Relaxed point defects in Mg2Si2As3P (C2)

Each is one defect in a periodic cell, named by the atoms that it adds and removes. Nearby atoms may have rearranged, and its site needn't be the most stable one. Unless it was free, the lattice is the bulk crystal's, which may come from another functional.

One P vacancy (As18Mg12P5Si12, charge +3), loosely relaxed in r2SCAN:
47
Lattice="-3.2197 8.83 -5.1342 3.2197 8.83 5.1342 5.5776 0 -10.284" pbc="T T T"
As 3.379 7.306 -11.713
As 3.403 13.188 -11.675
Mg 1.413 8.557 -10.692
Mg 3.846 11.748 -9.55
Mg 3.776 5.914 -9.522
As 1.788 10.303 -8.869
Si 6.51 3.13 -8.471
Si 6.037 8.768 -8.278
Si 6.031 14.619 -8.291
P 4.186 7.624 -7.714
P 4.186 13.47 -7.713
Si 2.336 8.768 -7.146
Si 2.34 14.618 -7.133
Si 1.86 3.131 -6.952
As 0.594 7.272 -6.66
As 6.583 10.302 -6.554
Mg 4.595 5.916 -5.905
Mg -1.331 8.796 -5.911
Mg 4.526 11.748 -5.875
As 2.685 10.032 -5.187
As 2.652 15.854 -5.159
As 2.79 4.155 -5.147
Mg 6.957 8.555 -4.732
Mg 0.883 11.788 -4.487
Mg 0.928 5.944 -4.445
As 4.991 7.303 -3.712
As -1.075 10.111 -3.666
As 4.967 13.189 -3.749
As -0.969 4.363 -3.631
Si 3.169 8.745 -3.291
Si 3.18 2.856 -3.203
Si 3.152 14.623 -3.227
P 1.397 1.666 -2.569
P 1.395 7.577 -2.57
P 1.396 13.381 -2.569
Si -0.388 2.855 -1.939
Si -0.378 8.749 -1.853
Si -0.361 14.623 -1.913
As 3.763 4.362 -1.51
As 3.869 10.107 -1.479
Mg 1.865 5.942 -0.697
Mg 1.913 11.786 -0.652
As 0.004 4.151 0.006
As 0.11 10.03 0.045
As 0.14 15.854 0.018
Mg 4.123 8.797 0.771
As 2.2 7.27 1.518

One P vacancy (As18Mg12P5Si12, charge -3), loosely relaxed in r2SCAN:
47
Lattice="-3.2197 8.83 -5.1342 3.2197 8.83 5.1342 5.5776 0 -10.284" pbc="T T T"
As 3.436 13.208 -11.781
As 3.388 7.318 -11.67
Mg 1.377 9.092 -11.438
As 5.531 9.973 -10.219
As 5.503 16.068 -10.233
As 5.584 3.959 -10.138
Mg 3.753 5.78 -9.571
Mg 3.715 11.835 -9.599
As 1.757 10.213 -8.953
Si 6 8.738 -8.252
Si 5.999 14.732 -8.336
Si 5.969 2.532 -8.119
P 4.184 7.504 -7.711
P 4.187 13.516 -7.711
Si 2.403 2.512 -7.324
Si 2.369 8.737 -7.169
Si 2.373 14.731 -7.091
As 0.563 7.34 -6.596
As 0.615 13.178 -6.614
As 6.618 10.218 -6.472
Mg 4.617 5.784 -5.85
Mg 4.66 11.837 -5.82
Mg -1.356 8.893 -5.749
As 2.795 3.943 -5.307
As 2.847 9.97 -5.206
As 2.85 16.058 -5.185
Mg 1.01 5.768 -4.526
Mg 1.112 11.784 -4.433
Mg 6.982 9.131 -3.958
As 4.989 7.325 -3.753
As -0.793 10.253 -3.599
As 4.933 13.208 -3.633
Si 3.219 2.853 -3.249
Si 3.154 8.677 -3.223
Si 3.181 14.726 -3.244
P 1.398 1.674 -2.572
P 1.397 7.429 -2.575
P 1.395 13.522 -2.57
Si -0.423 2.856 -1.901
Si -0.359 8.676 -1.916
Si -0.39 14.728 -1.893
As 3.585 10.253 -1.541
Mg 1.685 11.787 -0.71
Mg 1.794 5.774 -0.624
Mg 4.141 8.893 0.609
As 2.224 7.338 1.458
As 2.182 13.182 1.466

One P vacancy (As18Mg12P5Si12, charge +1), relaxed in r2SCAN:
47
Lattice="-3.2197 8.83 -5.1342 3.2197 8.83 5.1342 5.5776 0 -10.284" pbc="T T T"
As 3.281 7.385 -11.776
As 3.332 13.138 -11.751
Mg 1.269 8.878 -10.992
As 5.538 4.13 -10.266
Mg 3.694 5.926 -9.61
Mg 3.774 11.758 -9.587
As 1.768 10.26 -8.845
Si 5.936 2.829 -8.351
Si 6.012 8.738 -8.307
Si 5.988 14.637 -8.334
P 4.185 7.557 -7.713
P 4.186 13.432 -7.713
Si 2.429 2.833 -7.072
Si 2.359 8.738 -7.118
Si 2.383 14.637 -7.09
As 0.591 7.265 -6.619
As 6.603 10.26 -6.58
Mg -1.377 8.79 -5.862
Mg 4.678 5.928 -5.815
Mg 4.598 11.759 -5.837
As 2.834 4.132 -5.158
As 2.749 10.022 -5.161
As 2.784 15.868 -5.124
Mg 0.914 11.778 -4.478
Mg 0.973 5.892 -4.444
Mg 7.104 8.877 -4.434
As -1.055 10.216 -3.692
As 5.037 13.139 -3.673
As -0.988 4.38 -3.647
As 5.092 7.386 -3.648
Si 3.201 2.872 -3.201
Si 3.213 8.769 -3.201
Si 3.216 14.587 -3.185
P 1.397 1.671 -2.57
P 1.397 7.563 -2.57
P 1.396 13.388 -2.57
Si -0.424 14.586 -1.956
Si -0.408 2.872 -1.94
Si -0.419 8.769 -1.941
As 3.781 4.38 -1.495
As 3.849 10.215 -1.45
Mg 1.819 5.89 -0.696
Mg 1.879 11.778 -0.663
As 0.044 10.021 0.02
As 0.011 15.867 -0.017
Mg 4.17 8.789 0.722
As 2.202 7.265 1.478

One P vacancy (As18Mg12P5Si12, charge -1), loosely relaxed in r2SCAN:
47
Lattice="-3.2197 8.83 -5.1342 3.2197 8.83 5.1342 5.5776 0 -10.284" pbc="T T T"
As 3.225 7.446 -11.776
As 3.323 13.062 -11.83
Mg 1.178 9.217 -11.246
As 5.558 4.072 -10.279
As 5.511 9.979 -10.256
As 5.489 15.934 -10.288
Mg 3.685 5.86 -9.631
Mg 3.719 11.79 -9.596
As 1.76 10.242 -8.859
Si 5.983 2.539 -8.43
Si 5.988 8.724 -8.304
Si 5.965 14.688 -8.344
P 4.186 7.5 -7.713
P 4.186 13.453 -7.711
Si 2.385 8.725 -7.124
Si 2.407 14.687 -7.079
Si 2.387 2.54 -6.989
As 0.597 7.293 -6.602
As 6.609 10.241 -6.568
As 0.62 13.22 -6.588
Mg 4.683 5.86 -5.794
Mg -1.376 8.806 -5.83
Mg 4.652 11.789 -5.826
As 2.859 9.979 -5.169
As 2.81 4.074 -5.142
As 2.888 15.937 -5.139
Mg 0.973 5.827 -4.473
Mg 1.133 11.804 -4.45
Mg 7.192 9.195 -4.195
As -0.775 10.243 -3.732
As 5.144 7.442 -3.648
As 5.047 13.061 -3.592
Si 3.222 2.879 -3.166
Si 3.191 8.727 -3.161
Si 3.27 14.611 -3.181
P 1.397 1.681 -2.57
P 1.397 7.474 -2.57
P 1.396 13.497 -2.571
Si -0.429 2.878 -1.973
Si -0.397 8.727 -1.979
Si -0.478 14.61 -1.961
As 3.568 10.243 -1.408
Mg 1.819 5.825 -0.666
Mg 1.66 11.805 -0.689
Mg 4.174 8.806 0.689
As 2.173 13.22 1.449
As 2.199 7.293 1.46

One P vacancy (As18Mg12P5Si12, charge +2, atomic moments summing to 0.4 μB), loosely relaxed in r2SCAN:
47
Lattice="-3.2197 8.83 -5.1342 3.2197 8.83 5.1342 5.5776 0 -10.284" pbc="T T T"
As 3.34 7.344 -11.764
As 3.382 13.171 -11.727
Mg 1.374 8.693 -10.808
As 5.554 4.147 -10.284
Mg 3.728 5.918 -9.578
Mg 3.798 11.76 -9.578
As 1.785 10.283 -8.837
Si 6.222 2.964 -8.418
Si 6.015 8.744 -8.302
Si 6.003 14.624 -8.321
P 4.185 7.572 -7.714
P 4.187 13.441 -7.712
Si 2.357 8.745 -7.124
Si 2.37 14.624 -7.106
Si 2.115 2.989 -6.996
As 0.594 7.271 -6.633
As 6.588 10.282 -6.589
Mg -1.352 8.797 -5.876
Mg 4.651 5.92 -5.849
Mg 4.576 11.758 -5.849
As 2.741 10.021 -5.175
As 2.821 4.151 -5.137
As 2.718 15.869 -5.142
Mg 7.005 8.697 -4.615
Mg 0.942 11.793 -4.485
Mg 0.948 5.913 -4.443
As 5.036 7.348 -3.662
As -0.993 10.179 -3.69
As 4.986 13.176 -3.703
As -0.984 4.368 -3.642
Si 3.19 2.859 -3.194
Si 3.184 8.758 -3.241
Si 3.177 14.62 -3.201
P 1.396 1.663 -2.569
P 1.398 7.56 -2.57
P 1.396 13.395 -2.571
Si -0.397 2.861 -1.943
Si -0.391 8.759 -1.906
Si -0.388 14.615 -1.939
As 3.779 4.37 -1.5
As 3.79 10.172 -1.45
Mg 1.844 5.91 -0.697
Mg 1.85 11.793 -0.657
As 0.053 10.019 0.032
As 0.076 15.867 -0.002
Mg 4.146 8.795 0.742
As 2.199 7.269 1.493

One P vacancy (As18Mg12P5Si12, charge -2, atomic moments summing to 0.3 μB), loosely relaxed in r2SCAN:
47
Lattice="-3.2197 8.83 -5.1342 3.2197 8.83 5.1342 5.5776 0 -10.284" pbc="T T T"
As 3.361 13.122 -11.822
As 3.3 7.392 -11.724
Mg 1.233 9.17 -11.388
As 5.517 15.963 -10.274
As 5.579 4.033 -10.232
As 5.515 9.982 -10.234
Mg 3.725 5.833 -9.61
Mg 3.707 11.811 -9.605
As 1.74 10.23 -8.924
Si 5.944 2.535 -8.317
Si 5.999 8.732 -8.277
Si 5.984 14.7 -8.332
P 4.185 7.509 -7.713
P 4.184 13.473 -7.711
Si 2.372 8.736 -7.158
Si 2.42 2.554 -7.072
Si 2.386 14.7 -7.088
As 0.585 7.308 -6.604
As 0.615 13.204 -6.586
As 6.623 10.224 -6.512
Mg 4.646 5.829 -5.818
Mg -1.37 8.837 -5.804
Mg 4.662 11.807 -5.821
As 2.776 4.058 -5.171
As 2.848 9.982 -5.193
As 2.881 15.973 -5.159
Mg 0.972 5.831 -4.471
Mg 1.11 11.788 -4.439
Mg 7.145 9.109 -4.094
As 5.062 7.381 -3.702
As -0.802 10.247 -3.684
As 5.022 13.113 -3.602
Si 3.219 2.88 -3.193
Si 3.181 8.716 -3.191
Si 3.247 14.644 -3.21
P 1.397 1.685 -2.569
P 1.397 7.48 -2.564
P 1.401 13.5 -2.573
Si -0.388 8.717 -1.951
Si -0.428 2.873 -1.941
Si -0.444 14.646 -1.935
As 3.59 10.247 -1.454
Mg 1.805 5.817 -0.658
Mg 1.678 11.789 -0.698
Mg 4.176 8.834 0.662
As 2.215 7.31 1.458
As 2.175 13.201 1.455

One As vacancy (As17Mg12P6Si12, charge +3), loosely relaxed in r2SCAN:
47
Lattice="-3.2197 8.83 -5.1342 3.2197 8.83 5.1342 5.5776 0 -10.284" pbc="T T T"
Si 2.878 11.438 -12.96
As 3.41 7.26 -11.746
Mg 1.369 8.755 -11.003
Mg 3.689 11.753 -9.621
Mg 3.5 6.116 -9.462
As 1.752 10.219 -8.866
Si 5.974 8.743 -8.36
Si 5.931 14.627 -8.331
P 4.148 1.657 -7.761
P 4.133 13.426 -7.759
P 4.177 7.627 -7.638
Si 2.357 2.858 -7.055
Si 2.344 8.807 -7.081
Si 2.325 14.613 -7.102
As 6.522 4.476 -6.659
As 0.585 7.321 -6.633
As 6.577 10.25 -6.639
As 0.545 13.127 -6.595
Mg 4.59 11.788 -5.89
Mg 4.54 5.937 -5.782
Mg -1.403 8.773 -5.789
As 2.791 4.125 -5.148
As 2.792 10.068 -5.145
As 2.79 15.83 -5.146
Mg 1.039 5.936 -4.514
Mg 6.982 8.772 -4.503
Mg 0.99 11.788 -4.403
As 4.994 7.319 -3.664
As -0.997 10.252 -3.652
As 5.036 13.126 -3.697
As -0.947 4.476 -3.645
Si 3.223 2.86 -3.239
Si 3.237 8.805 -3.209
Si 3.254 14.61 -3.191
P 1.406 7.622 -2.655
P 1.432 1.66 -2.53
P 1.442 13.428 -2.536
Si -0.355 14.626 -1.962
Si -0.392 8.739 -1.937
As 3.825 10.221 -1.426
Mg 2.08 6.114 -0.829
Mg 1.883 11.75 -0.679
As -0.003 10.026 -0.007
As 0.001 15.874 -0.005
Mg 4.212 8.758 0.709
As 2.174 7.263 1.452
Si 2.698 11.436 2.659

One As vacancy (As17Mg12P6Si12, charge -3), loosely relaxed in r2SCAN:
47
Lattice="-3.2197 8.83 -5.1342 3.2197 8.83 5.1342 5.5776 0 -10.284" pbc="T T T"
As 3.511 7.096 -11.635
As 3.405 13.259 -11.621
Mg 1.582 8.877 -11.162
Mg 3.818 11.712 -9.614
Mg 3.979 5.692 -9.323
As 1.807 10.21 -8.884
Si 5.755 3.656 -8.569
Si 6.042 8.776 -8.314
Si 6.017 14.606 -8.343
P 4.299 1.942 -7.822
P 4.163 13.413 -7.716
P 4.203 7.621 -7.644
Si 2.38 2.878 -7.126
Si 2.373 8.775 -7.086
Si 2.341 14.618 -7.079
As 0.567 7.329 -6.624
As 6.733 10.369 -6.644
As 0.509 13.113 -6.615
Mg 4.66 5.914 -5.795
Mg 4.644 11.734 -5.829
Mg -1.303 8.989 -5.717
As 2.78 4.146 -5.151
As 2.84 15.981 -5.209
As 2.763 10.007 -5.085
Mg 7.071 8.983 -4.451
Mg 0.919 5.89 -4.44
Mg 0.799 11.682 -4.408
As 5.09 7.353 -3.663
As 4.985 13.224 -3.7
As -1.144 10.272 -3.479
Si 3.178 14.675 -3.25
Si 3.204 2.794 -3.249
Si 3.193 8.647 -3.158
P 1.373 1.623 -2.661
P 1.339 13.511 -2.651
P 1.537 7.312 -2.396
Si -0.246 3.123 -1.975
Si -0.318 8.577 -2.049
Si -0.44 14.7 -1.874
As 3.767 10.252 -1.498
Mg 1.694 11.722 -0.868
Mg 1.308 5.088 -0.48
As -0.002 9.889 -0.056
As 0.069 16.005 0.041
Mg 4.068 8.742 0.621
As 2.132 13.137 1.247
As 2.084 7.139 1.377

One As vacancy (As17Mg12P6Si12, charge +1), loosely relaxed in r2SCAN:
47
Lattice="-3.2197 8.83 -5.1342 3.2197 8.83 5.1342 5.5776 0 -10.284" pbc="T T T"
As 3.339 7.281 -11.749
Mg 1.351 8.784 -10.978
As 5.552 10.047 -10.315
As 5.544 15.899 -10.278
As 5.59 4.168 -10.245
Mg 3.638 11.725 -9.705
Mg 3.694 5.865 -9.595
As 1.768 10.168 -8.816
Si 6.026 14.618 -8.358
Si 6.036 2.93 -8.264
Si 5.974 8.798 -8.326
P 4.153 13.424 -7.856
P 4.21 7.529 -7.719
P 4.218 1.734 -7.643
Si 2.382 2.894 -7.082
Si 2.354 8.676 -7.068
Si 2.371 14.624 -7.126
As 0.53 7.254 -6.584
As 6.586 10.271 -6.58
As 0.582 13.182 -6.622
Mg 4.86 5.916 -5.851
Mg -1.395 8.85 -5.868
Mg 4.562 11.77 -5.918
As 2.979 4.163 -5.163
As 2.777 9.996 -5.163
As 2.762 15.843 -5.143
Mg 0.94 11.741 -4.471
Mg 1.074 5.88 -4.432
Mg 7.033 8.907 -4.406
As -0.939 4.371 -3.669
As 5.057 7.35 -3.677
As -1.044 10.248 -3.65
As 4.936 13.154 -3.707
Si 3.243 2.846 -3.201
Si 3.232 8.785 -3.192
Si 3.149 14.598 -3.178
P 1.392 1.694 -2.597
P 1.416 7.593 -2.571
P 1.287 13.408 -2.565
Si -0.433 8.732 -1.951
Si -0.41 2.877 -1.925
Si -0.497 14.655 -1.941
As 3.834 10.245 -1.432
Mg 1.829 5.888 -0.73
Mg 1.856 11.764 -0.683
Mg 4.185 8.79 0.7
As 2.147 7.294 1.453

One As vacancy (As17Mg12P6Si12, charge -1), loosely relaxed in r2SCAN:
47
Lattice="-3.2197 8.83 -5.1342 3.2197 8.83 5.1342 5.5776 0 -10.284" pbc="T T T"
As 3.514 7.115 -11.623
As 3.475 13.174 -11.549
Mg 1.524 8.764 -10.966
Mg 3.847 11.751 -9.46
Mg 4.194 5.539 -9.393
As 1.885 4.343 -8.818
As 1.842 10.228 -8.822
Si 5.998 14.647 -8.356
Si 5.853 3.177 -8.316
Si 6.054 8.763 -8.321
P 4.251 7.545 -7.675
P 4.217 1.695 -7.64
P 4.161 13.487 -7.649
Si 2.36 2.816 -7.064
Si 2.4 8.722 -7.095
Si 2.31 14.654 -7.056
As 0.56 7.335 -6.64
As 6.734 10.361 -6.623
Mg 4.694 5.872 -5.771
Mg -1.401 8.933 -5.846
Mg 4.665 11.748 -5.834
As 2.788 4.133 -5.147
As 2.79 10.009 -5.147
As 2.789 15.952 -5.148
Mg 0.883 5.874 -4.525
Mg 0.913 11.747 -4.46
Mg 6.979 8.931 -4.447
As 5.018 7.333 -3.656
As -1.157 10.363 -3.668
Si 3.222 2.816 -3.231
Si 3.18 8.721 -3.198
Si 3.268 14.655 -3.238
P 1.365 1.696 -2.655
P 1.33 7.544 -2.618
P 1.419 13.485 -2.645
Si -0.275 3.175 -1.981
Si -0.474 8.762 -1.975
Si -0.419 14.644 -1.938
As 3.693 4.343 -1.474
As 3.738 10.23 -1.474
Mg 1.389 5.542 -0.9
Mg 1.732 11.75 -0.833
As 0 9.983 -0.006
As 0 15.982 -0.006
Mg 4.054 8.766 0.671
As 2.067 7.115 1.33
As 2.104 13.176 1.255

One As vacancy (As17Mg12P6Si12, charge +2, atomic moments summing to 0.4 μB), loosely relaxed in r2SCAN:
47
Lattice="-3.2197 8.83 -5.1342 3.2197 8.83 5.1342 5.5776 0 -10.284" pbc="T T T"
Si 2.877 11.442 -12.963
As 3.416 7.249 -11.76
Mg 1.395 8.754 -10.993
Mg 3.718 11.758 -9.583
Mg 3.574 6.091 -9.478
As 1.766 10.228 -8.864
Si 5.98 14.61 -8.362
Si 6.017 8.778 -8.342
P 4.146 1.661 -7.75
P 4.151 13.444 -7.739
P 4.205 7.638 -7.645
Si 2.349 2.869 -7.052
Si 2.349 8.791 -7.096
Si 2.33 14.626 -7.099
As 6.544 4.463 -6.623
As 0.59 7.306 -6.641
As 6.618 10.268 -6.611
As 0.541 13.141 -6.606
Mg 4.612 11.756 -5.887
Mg 4.53 5.928 -5.795
Mg -1.391 8.814 -5.848
As 2.773 10.051 -5.152
As 2.779 15.867 -5.153
As 2.779 4.125 -5.133
Mg 0.943 5.896 -4.505
Mg 6.976 8.784 -4.516
Mg 0.972 11.783 -4.431
As 5.005 7.313 -3.678
As -1.004 10.239 -3.655
As 5.051 13.139 -3.706
Si 3.207 2.832 -3.218
Si 3.237 8.784 -3.222
Si 3.256 14.62 -3.218
P 1.398 7.603 -2.662
P 1.403 1.657 -2.582
P 1.446 13.425 -2.572
Si -0.411 2.86 -2.075
Si -0.345 14.629 -1.969
Si -0.39 8.732 -1.931
As 3.812 10.22 -1.452
Mg 1.943 6.013 -0.841
Mg 1.855 11.733 -0.714
As -0.006 10.026 -0.008
As 0.014 15.894 -0.02
Mg 4.164 8.775 0.694
As 2.151 7.23 1.424
As 2.205 13.211 1.399

One As vacancy (As17Mg12P6Si12, charge -2, atomic moments summing to 0.3 μB), loosely relaxed in r2SCAN:
47
Lattice="-3.2197 8.83 -5.1342 3.2197 8.83 5.1342 5.5776 0 -10.284" pbc="T T T"
As 3.486 7.123 -11.636
As 3.448 13.216 -11.599
Mg 1.528 8.836 -11.078
Mg 3.821 11.736 -9.538
Mg 4.052 5.675 -9.367
As 1.817 10.219 -8.853
As 1.828 4.382 -8.831
Si 5.921 3.365 -8.484
Si 6.052 8.771 -8.324
Si 5.997 14.626 -8.346
P 4.276 1.841 -7.756
P 4.228 7.596 -7.652
P 4.152 13.446 -7.682
Si 2.379 2.859 -7.106
Si 2.382 8.751 -7.088
Si 2.314 14.631 -7.068
As 0.567 7.332 -6.612
As 6.734 10.362 -6.634
Mg 4.679 5.891 -5.784
Mg -1.359 8.967 -5.795
Mg 4.656 11.737 -5.828
As 2.783 4.143 -5.155
As 2.81 15.966 -5.183
As 2.774 10 -5.107
Mg 0.907 5.886 -4.454
Mg 7.02 8.956 -4.45
Mg 0.883 11.731 -4.441
As 5.058 7.341 -3.659
As -1.132 10.335 -3.592
Si 3.211 2.808 -3.246
Si 3.182 8.672 -3.167
Si 3.227 14.679 -3.237
P 1.368 1.651 -2.677
P 1.385 13.509 -2.646
P 1.444 7.405 -2.457
Si -0.261 3.135 -1.996
Si -0.392 8.664 -1.998
Si -0.423 14.685 -1.907
As 3.691 4.314 -1.475
As 3.766 10.245 -1.491
Mg 1.722 11.741 -0.854
Mg 1.28 5.201 -0.602
As -0.004 9.949 -0.031
As 0.033 15.996 0.025
Mg 4.052 8.743 0.633
As 2.111 13.162 1.249
As 2.074 7.118 1.345

One Mg vacancy (As18Mg11P6Si12, charge -2), relaxed in r2SCAN:
47
Lattice="-3.2197 8.83 -5.1342 3.2197 8.83 5.1342 5.5776 0 -10.284" pbc="T T T"
As 3.148 7.436 -11.792
As 3.364 13.212 -11.768
As 5.531 4.196 -10.301
As 5.543 10.009 -10.295
Mg 3.624 5.983 -9.686
Mg 3.607 11.686 -9.632
As 1.644 10.106 -8.97
Si 5.928 2.893 -8.352
Si 6.009 8.75 -8.339
Si 6.005 14.63 -8.303
P 4.167 13.396 -7.768
P 4.17 7.567 -7.728
P 4.266 1.652 -7.564
Si 2.446 2.854 -7.097
Si 2.339 8.795 -7.141
Si 2.41 14.631 -7.025
As 0.589 7.281 -6.613
As 6.615 10.206 -6.56
As 0.577 13.207 -6.592
Mg 4.61 5.9 -5.84
Mg -1.373 8.827 -5.821
Mg 4.634 11.767 -5.844
As 3.032 15.944 -5.169
As 2.788 4.134 -5.119
As 2.793 10.009 -5.145
Mg 0.949 5.878 -4.437
Mg 0.96 11.769 -4.449
Mg 7.045 8.84 -4.295
As 5.029 7.286 -3.657
As -1.033 10.284 -3.674
As 4.991 13.179 -3.662
Si 3.256 2.841 -3.177
Si 3.233 8.748 -3.179
Si 3.181 14.635 -3.237
P 1.404 1.689 -2.555
P 1.379 7.582 -2.58
P 1.391 13.427 -2.554
Si -0.498 8.713 -1.964
Si -0.412 14.649 -1.957
Si -0.421 2.863 -1.933
As 3.839 10.248 -1.454
Mg 1.826 5.909 -0.7
Mg 1.827 11.727 -0.695
As 0.016 15.886 0.009
Mg 4.383 8.803 0.67
As 2.281 7.344 1.444
As 2.204 13.159 1.454

One Mg vacancy (As18Mg11P6Si12, charge -1, atomic moments summing to 0.5 μB), relaxed in r2SCAN:
47
Lattice="-3.2197 8.83 -5.1342 3.2197 8.83 5.1342 5.5776 0 -10.284" pbc="T T T"
As 3.37 13.215 -11.777
As 3.173 7.329 -11.748
As 5.552 4.194 -10.307
As 5.54 10.028 -10.292
As 5.568 15.898 -10.283
Mg 3.596 11.682 -9.652
Mg 3.681 5.942 -9.609
As 1.639 10.091 -8.974
Si 5.93 2.896 -8.357
Si 6.02 8.761 -8.345
Si 5.971 14.608 -8.34
P 4.158 13.373 -7.774
P 4.19 7.579 -7.714
P 4.27 1.635 -7.585
Si 2.452 2.836 -7.074
Si 2.351 8.797 -7.135
Si 2.414 14.621 -7.067
As 0.6 7.288 -6.605
As 6.619 10.218 -6.576
As 0.587 13.206 -6.58
Mg 4.62 5.901 -5.841
Mg -1.38 8.823 -5.823
Mg 4.635 11.758 -5.84
As 2.992 15.929 -5.168
As 2.798 4.136 -5.12
As 2.792 10.009 -5.139
Mg 0.959 5.88 -4.438
Mg 0.959 11.756 -4.445
Mg 7.004 8.848 -4.327
As 4.996 7.293 -3.659
As -1.048 10.277 -3.675
As 5.023 13.158 -3.658
Si 3.268 2.853 -3.179
Si 3.197 8.752 -3.166
Si 3.234 14.624 -3.209
P 1.333 7.583 -2.572
P 1.4 13.45 -2.584
P 1.418 1.708 -2.539
Si -0.407 14.659 -1.968
Si -0.422 2.875 -1.939
Si -0.532 8.749 -1.946
As 3.824 10.257 -1.449
Mg 1.832 5.912 -0.708
Mg 1.822 11.754 -0.709
Mg 4.37 8.863 0.684
As 2.294 7.349 1.432
As 2.207 13.178 1.451

One Si vacancy (As18Mg12P6Si11, charge -4), relaxed in r2SCAN:
47
Lattice="-3.2197 8.83 -5.1342 3.2197 8.83 5.1342 5.5776 0 -10.284" pbc="T T T"
As 3.412 7.253 -11.716
Mg 1.422 8.889 -11.076
As 5.46 9.936 -10.309
Mg 3.698 11.88 -9.77
Mg 3.927 5.712 -9.603
As 1.794 4.345 -8.756
As 1.81 10.259 -8.831
Si 6.001 14.67 -8.357
Si 5.986 8.766 -8.333
P 4.201 7.508 -7.705
P 4.193 13.433 -7.734
P 4.182 1.789 -7.643
Si 2.339 2.724 -7.052
Si 2.413 8.748 -7.101
Si 2.393 14.635 -7.09
As 6.615 4.347 -6.826
As 0.579 7.333 -6.623
As 6.642 10.284 -6.639
As 0.625 13.155 -6.568
Mg 4.766 5.8 -5.837
Mg 4.672 11.784 -5.818
Mg -1.274 8.983 -5.689
As 2.813 15.941 -5.155
As 2.772 4.133 -5.148
As 2.818 10.018 -5.138
Mg 0.921 5.857 -4.465
Mg 0.837 11.673 -4.37
Mg 7.03 8.994 -4.341
As 5.038 7.312 -3.689
As -1.121 10.281 -3.504
Si 3.207 2.868 -3.2
Si 3.201 8.707 -3.186
Si 3.204 14.639 -3.209
P 1.391 1.683 -2.586
P 1.329 13.544 -2.623
P 1.472 7.429 -2.533
Si -0.364 8.693 -2.068
Si -0.381 3.006 -1.966
Si -0.5 14.698 -1.825
As 3.601 10.273 -1.463
Mg 1.56 11.763 -0.826
Mg 1.778 5.771 -0.625
As 0.075 16.048 0.042
As 0.128 3.946 0.054
Mg 4.149 8.855 0.665
As 2.122 13.155 1.309
As 2.215 7.33 1.493

One Si vacancy (As18Mg12P6Si11, charge -3, atomic moments summing to 0.5 μB), loosely relaxed in r2SCAN:
47
Lattice="-3.2197 8.83 -5.1342 3.2197 8.83 5.1342 5.5776 0 -10.284" pbc="T T T"
As 3.507 13.016 -11.952
As 3.373 7.299 -11.718
Mg 1.367 8.901 -11.066
As 5.585 16.017 -10.256
As 5.519 9.942 -10.235
Mg 3.755 11.828 -9.67
Mg 3.909 5.731 -9.637
As 1.812 10.252 -8.825
As 1.812 4.354 -8.75
Si 6.005 14.682 -8.355
Si 6.003 8.723 -8.289
P 4.193 1.772 -7.67
P 4.199 7.481 -7.703
P 4.197 13.457 -7.717
Si 2.354 2.708 -7.07
Si 2.405 8.737 -7.096
Si 2.377 14.649 -7.103
As 0.551 7.361 -6.602
As 6.641 10.28 -6.632
As 0.596 13.188 -6.588
Mg 4.754 5.707 -5.903
Mg 4.677 11.794 -5.812
Mg -1.379 9.005 -5.694
As 2.775 4.104 -5.159
As 2.795 15.941 -5.159
As 2.809 10.022 -5.15
Mg 0.929 5.856 -4.479
Mg 0.921 11.76 -4.401
Mg 6.959 8.974 -4.344
As 4.995 7.269 -3.742
As -1.061 10.407 -3.475
Si 3.209 2.862 -3.193
Si 3.192 8.72 -3.199
Si 3.241 14.666 -3.21
P 1.375 1.694 -2.583
P 1.4 7.504 -2.583
P 1.407 13.53 -2.607
Si -0.392 3.016 -1.957
Si -0.4 8.757 -1.973
Si -0.43 14.642 -1.877
As 3.627 10.254 -1.463
Mg 1.617 11.76 -0.797
Mg 1.724 5.802 -0.693
As 0.119 3.963 0.051
Mg 4.14 8.842 0.678
As 2.128 13.169 1.326
As 2.214 7.284 1.475

One interstitial P atom (As18Mg12P7Si12, charge +1), loosely relaxed in r2SCAN:
49
Lattice="-3.2197 8.83 -5.1342 3.2197 8.83 5.1342 5.5776 0 -10.284" pbc="T T T"
P 2.475 10.676 -12.436
As 3.344 7.239 -11.685
As 3.64 13.549 -11.641
Mg 1.291 8.617 -10.864
As 5.571 9.99 -10.251
Mg 3.627 11.682 -9.781
Mg 3.762 5.9 -9.506
As 1.743 10.164 -8.821
Si 6.468 3.548 -8.425
Si 6.045 8.793 -8.296
Si 6.034 14.596 -8.309
P 4.155 13.409 -7.848
P 3.719 1.133 -7.718
P 4.238 7.595 -7.666
Si 2.247 2.707 -7.125
Si 2.372 8.712 -7.089
Si 2.363 14.581 -7.149
As 0.649 7.191 -6.628
As 6.561 10.288 -6.557
As 0.594 13.136 -6.64
Mg 4.559 5.829 -5.89
Mg 4.485 11.758 -5.912
Mg -1.169 8.857 -5.847
As 2.851 3.98 -5.231
As 2.618 10.012 -5.128
As 2.701 15.761 -5.135
Mg 6.875 8.567 -4.658
Mg 1.036 5.767 -4.474
Mg 0.823 11.835 -4.399
As 4.868 7.199 -3.739
As 5.059 13.088 -3.736
As -1.22 10.144 -3.512
Si 3.214 2.812 -3.208
Si 3.146 8.721 -3.221
Si 3.273 14.529 -3.222
P 1.364 7.501 -2.624
P 1.418 1.65 -2.539
P 1.429 13.456 -2.529
Si -0.398 2.842 -1.932
Si -0.169 14.9 -1.896
Si -0.383 8.636 -1.827
As 3.625 10.21 -1.478
Mg 2.027 6.011 -0.715
Mg 1.738 11.776 -0.659
As 0.109 4.338 -0.144
As 0.24 16.028 0.105
Mg 4.248 8.874 0.654
As 2.294 7.416 1.47
As 2.246 13.151 1.473
